Relaxed crystal structures

Nb2NiTe4 (P-3m1), relaxed in r2SCAN+rVV10:
{"group": "P-3m1", "cell": {"a": 3.767, "c": 13.218}, "sites": [["Ni", "1a", 0, 0, 0], ["Nb", "2c", 0, 0, 0.2384], ["Te", "2d", "1/3", "2/3", 0.1088], ["Te", "2d", "1/3", "2/3", 0.3752]]}

NiZr2Te4 (P-3m1), relaxed in r2SCAN+rVV10:
{"group": "P-3m1", "cell": {"a": 3.888, "c": 13.568}, "sites": [["Ni", "1a", 0, 0, 0], ["Zr", "2c", 0, 0, 0.2466], ["Te", "2d", "1/3", "2/3", 0.1053], ["Te", "2d", "1/3", "2/3", 0.3811]]}
